Relaxed structures: Ag(111) on Sn-ended SrSnO3(010) (orthorhombic perovskite structure)

The metal film is strained to fit the substrate, and the learned potential PET-MAD placed it. DFT then relaxed the substrate's upper half and the film's two nearest planes, with the rest of the film rigid.

The interface (56 Ag, 72 O, 24 Sn and 24 Sr atoms), relaxed in r2SCAN+rVV10:
176
Lattice="5.7032 0 0 0 17.1396 0 0 0 34.9484" pbc="T T F"
O 3.144 2.762 5.5
O 5.408 5.619 5.5
O 3.144 8.476 5.5
O 5.408 11.332 5.5
O 3.144 14.189 5.5
O 5.408 17.046 5.5
Sr 2.941 0.195 5.661
Sr 5.611 3.051 5.661
Sr 2.941 5.908 5.661
Sr 5.611 8.764 5.661
Sr 2.941 11.621 5.661
Sr 5.611 14.477 5.661
O 1.162 1.699 7.308
O 1.687 4.556 7.308
O 1.162 7.413 7.308
O 1.687 10.269 7.308
O 1.162 13.126 7.308
O 1.687 15.982 7.308
Sn 0.008 0.015 7.51
Sn 2.841 2.872 7.51
Sn 0.008 5.728 7.51
Sn 2.841 8.585 7.51
Sn 0.008 11.441 7.51
Sn 2.841 14.298 7.51
O 4.032 1.195 7.791
O 4.521 4.051 7.792
O 4.032 6.908 7.791
O 4.521 9.765 7.792
O 4.032 12.621 7.791
O 4.521 15.478 7.792
O 0.359 0.08 9.552
Sr 5.679 2.699 9.565
O 2.492 2.936 9.553
Sr 2.874 5.556 9.565
O 0.359 5.793 9.552
Sr 5.679 8.412 9.565
O 2.492 8.65 9.553
Sr 2.874 11.269 9.565
O 0.359 11.506 9.552
Sr 5.679 14.125 9.565
O 2.492 14.363 9.553
Sr 2.874 16.982 9.565
O 4.083 1.236 11.308
O 4.472 4.092 11.308
O 4.083 6.949 11.308
O 4.472 9.806 11.308
O 4.083 12.662 11.308
O 4.472 15.519 11.308
Sn 0 0 11.568
Sn 2.852 2.857 11.568
Sn 0 5.713 11.568
Sn 2.852 8.57 11.568
Sn 0 11.426 11.568
Sn 2.852 14.283 11.568
O 1.236 1.616 11.854
O 1.615 4.473 11.854
O 1.236 7.329 11.854
O 1.615 10.186 11.854
O 1.236 13.043 11.854
O 1.615 15.899 11.854
Sr 2.823 0.151 13.585
O 3.227 2.78 13.599
Sr 0.028 3.003 13.586
O 5.323 5.633 13.594
Sr 2.821 5.864 13.584
O 3.23 8.496 13.591
Sr 0.026 8.723 13.581
O 5.321 11.36 13.592
Sr 2.821 11.579 13.585
O 3.23 14.216 13.595
Sr 0.029 14.436 13.584
O 5.327 17.073 13.599
O 1.238 1.614 15.336
O 1.612 4.469 15.333
O 1.238 7.325 15.316
O 1.603 10.183 15.318
O 1.239 13.043 15.324
O 1.613 15.901 15.331
Sn 0.005 0.001 15.617
Sn 2.847 2.856 15.617
Sn 0.001 5.715 15.606
Sn 2.844 8.573 15.602
Sn 5.702 11.431 15.604
Sn 2.848 14.287 15.608
O 4.101 1.254 15.924
O 4.454 4.108 15.915
O 4.096 6.967 15.902
O 4.447 9.829 15.898
O 4.097 12.685 15.912
O 4.456 15.54 15.914
Sr 5.655 2.699 17.64
Sr 2.89 5.557 17.619
O 0.416 5.797 17.629
Sr 5.655 8.425 17.616
O 2.433 8.649 17.623
Sr 2.89 11.277 17.639
O 0.397 11.501 17.627
Sr 5.659 14.125 17.637
O 2.442 14.359 17.633
Sr 2.9 16.986 17.644
O 0.416 0.072 17.654
O 2.434 2.921 17.652
O 4.118 1.279 19.321
O 4.42 4.154 19.268
O 4.114 7.007 19.257
O 4.428 9.856 19.274
O 4.122 12.706 19.333
O 4.424 15.562 19.29
Sn 2.852 2.857 19.648
Sn 5.684 5.725 19.612
Sn 2.846 8.565 19.613
Sn 0.005 11.407 19.623
Sn 2.843 14.269 19.623
Sn 5.701 17.122 19.647
O 1.702 10.274 19.945
O 1.165 13.107 19.932
O 1.159 1.696 20.036
O 1.638 4.545 20.025
O 1.156 7.418 19.985
O 1.675 15.952 20.035
Ag 0.275 3.233 21.972
Ag 4.321 0.793 22.187
Ag 1.927 5.659 22.165
Ag 0.659 8.104 22.185
Ag 2.281 10.555 22.198
Ag 3.909 13.018 22.187
Ag 5.511 15.485 22.207
Ag 1.49 0.806 22.279
Ag 4.748 5.65 22.327
Ag 3.546 8.104 22.329
Ag 5.104 10.552 22.301
Ag 1.041 13.025 22.254
Ag 2.688 15.487 22.259
Ag 3.184 3.234 22.393
Ag 2.845 1.589 24.635
Ag 5.702 1.63 24.559
Ag 1.608 4.051 24.571
Ag 0.437 6.519 24.596
Ag 3.246 6.48 24.621
Ag 4.914 8.949 24.633
Ag 2.033 8.959 24.591
Ag 0.826 11.411 24.597
Ag 3.651 11.398 24.596
Ag 2.442 13.853 24.584
Ag 5.297 13.852 24.585
Ag 1.216 16.306 24.596
Ag 4.079 16.304 24.594
Ag 4.513 4.061 24.657
Ag 1.419 2.421 26.963
Ag 4.271 2.421 26.963
Ag 0.197 4.87 26.963
Ag 3.049 4.87 26.963
Ag 1.827 7.318 26.963
Ag 4.678 7.318 26.963
Ag 0.604 9.767 26.963
Ag 3.456 9.767 26.963
Ag 2.234 12.215 26.963
Ag 5.085 12.215 26.963
Ag 1.012 14.664 26.963
Ag 3.863 14.664 26.963
Ag 2.641 17.112 26.963
Ag 5.493 17.112 26.963
Ag 1.283 0.789 29.316
Ag 4.135 0.789 29.316
Ag 0.061 3.237 29.316
Ag 2.913 3.237 29.316
Ag 1.691 5.686 29.316
Ag 4.542 5.686 29.316
Ag 0.469 8.134 29.316
Ag 3.32 8.134 29.316
Ag 2.098 10.583 29.316
Ag 4.95 10.583 29.316
Ag 0.876 13.031 29.316
Ag 3.727 13.031 29.316
Ag 2.505 15.48 29.316
Ag 5.357 15.48 29.316

The substrate's slab alone (72 O, 24 Sn and 24 Sr atoms), relaxed in r2SCAN+rVV10:
120
Lattice="5.7032 0 0 0 17.1396 0 0 0 34.9484" pbc="T T F"
O 3.144 2.762 5.5
O 5.408 5.619 5.5
O 3.144 8.476 5.5
O 5.408 11.332 5.5
O 3.144 14.189 5.5
O 5.408 17.046 5.5
Sr 2.941 0.195 5.661
Sr 5.611 3.051 5.661
Sr 2.941 5.908 5.661
Sr 5.611 8.764 5.661
Sr 2.941 11.621 5.661
Sr 5.611 14.477 5.661
O 1.162 1.699 7.308
O 1.687 4.556 7.308
O 1.162 7.413 7.308
O 1.687 10.269 7.308
O 1.162 13.126 7.308
O 1.687 15.982 7.308
Sn 0.008 0.015 7.51
Sn 2.841 2.872 7.51
Sn 0.008 5.728 7.51
Sn 2.841 8.585 7.51
Sn 0.008 11.441 7.51
Sn 2.841 14.298 7.51
O 4.032 1.195 7.791
O 4.521 4.051 7.792
O 4.032 6.908 7.791
O 4.521 9.765 7.792
O 4.032 12.621 7.791
O 4.521 15.478 7.792
O 0.359 0.08 9.552
Sr 5.679 2.699 9.565
O 2.492 2.936 9.553
Sr 2.874 5.556 9.565
O 0.359 5.793 9.552
Sr 5.679 8.412 9.565
O 2.492 8.65 9.553
Sr 2.874 11.269 9.565
O 0.359 11.506 9.552
Sr 5.679 14.125 9.565
O 2.492 14.363 9.553
Sr 2.874 16.982 9.565
O 4.083 1.236 11.308
O 4.472 4.092 11.308
O 4.083 6.949 11.308
O 4.472 9.806 11.308
O 4.083 12.662 11.308
O 4.472 15.519 11.308
Sn 0 0 11.568
Sn 2.852 2.857 11.568
Sn 0 5.713 11.568
Sn 2.852 8.57 11.568
Sn 0 11.426 11.568
Sn 2.852 14.283 11.568
O 1.236 1.616 11.854
O 1.615 4.473 11.854
O 1.236 7.329 11.854
O 1.615 10.186 11.854
O 1.236 13.043 11.854
O 1.615 15.899 11.854
Sr 2.821 0.153 13.595
O 3.23 2.784 13.589
Sr 0.031 3.01 13.595
O 5.325 5.641 13.589
Sr 2.821 5.866 13.595
O 3.23 8.497 13.589
Sr 0.031 8.723 13.595
O 5.325 11.354 13.589
Sr 2.821 11.579 13.595
O 3.23 14.21 13.589
Sr 0.031 14.436 13.595
O 5.325 17.067 13.589
O 1.235 1.62 15.335
O 1.617 4.477 15.335
O 1.235 7.333 15.335
O 1.617 10.19 15.335
O 1.235 13.047 15.335
O 1.617 15.903 15.335
Sn 5.699 0.004 15.602
Sn 2.855 2.861 15.602
Sn 5.699 5.718 15.602
Sn 2.855 8.574 15.602
Sn 5.699 11.431 15.602
Sn 2.855 14.287 15.602
O 4.086 1.241 15.902
O 4.469 4.098 15.902
O 4.086 6.954 15.902
O 4.469 9.811 15.902
O 4.086 12.667 15.902
O 4.469 15.524 15.902
O 0.356 0.054 17.622
O 2.494 2.911 17.622
O 0.356 5.768 17.622
O 2.495 8.624 17.622
O 0.356 11.481 17.622
O 2.494 14.337 17.622
Sr 5.663 2.727 17.687
Sr 2.89 5.584 17.686
Sr 5.663 8.441 17.687
Sr 2.89 11.297 17.686
Sr 5.663 14.154 17.687
Sr 2.89 17.01 17.686
O 4.152 1.302 19.422
O 4.401 4.159 19.422
O 4.152 7.016 19.422
O 4.401 9.872 19.422
O 4.152 12.729 19.422
O 4.401 15.585 19.422
Sn 2.802 2.837 19.613
Sn 0.048 5.694 19.613
Sn 2.802 8.55 19.613
Sn 0.048 11.407 19.613
Sn 2.802 14.263 19.613
Sn 0.048 17.12 19.613
O 1.205 1.629 19.874
O 1.644 4.485 19.873
O 1.205 7.342 19.874
O 1.644 10.198 19.873
O 1.205 13.055 19.874
O 1.644 15.911 19.873

The strained film alone (56 Ag atoms), relaxed in r2SCAN+rVV10:
56
Lattice="5.7032 0 0 0 17.1396 0 0 0 34.9484" pbc="T T F"
Ag 0.695 0.139 22.105
Ag 3.547 0.139 22.105
Ag 2.324 2.588 22.105
Ag 5.176 2.588 22.105
Ag 1.102 5.036 22.105
Ag 3.954 5.036 22.105
Ag 2.732 7.485 22.105
Ag 5.583 7.485 22.105
Ag 1.51 9.933 22.105
Ag 4.361 9.933 22.105
Ag 0.288 12.382 22.105
Ag 3.139 12.382 22.105
Ag 1.917 14.831 22.105
Ag 4.769 14.831 22.105
Ag 2.095 0.96 24.481
Ag 4.947 0.96 24.481
Ag 0.873 3.409 24.481
Ag 3.725 3.409 24.481
Ag 2.503 5.857 24.481
Ag 5.354 5.857 24.481
Ag 1.281 8.306 24.481
Ag 4.132 8.306 24.481
Ag 0.059 10.754 24.481
Ag 2.91 10.755 24.481
Ag 1.688 13.203 24.481
Ag 4.54 13.203 24.481
Ag 0.466 15.651 24.481
Ag 3.317 15.651 24.481
Ag 0.667 1.769 26.838
Ag 3.519 1.769 26.838
Ag 2.297 4.217 26.838
Ag 5.149 4.217 26.838
Ag 1.075 6.666 26.838
Ag 3.926 6.666 26.838
Ag 2.704 9.114 26.838
Ag 5.556 9.114 26.838
Ag 1.482 11.563 26.838
Ag 4.334 11.563 26.838
Ag 0.26 14.011 26.838
Ag 3.112 14.011 26.838
Ag 1.889 16.46 26.838
Ag 4.741 16.46 26.838
Ag 0.532 0.137 29.191
Ag 3.383 0.137 29.191
Ag 2.161 2.585 29.191
Ag 5.013 2.585 29.191
Ag 0.939 5.034 29.191
Ag 3.791 5.034 29.191
Ag 2.568 7.482 29.191
Ag 5.42 7.482 29.191
Ag 1.346 9.931 29.191
Ag 4.198 9.931 29.191
Ag 0.124 12.379 29.191
Ag 2.976 12.379 29.191
Ag 1.754 14.828 29.191
Ag 4.605 14.828 29.191
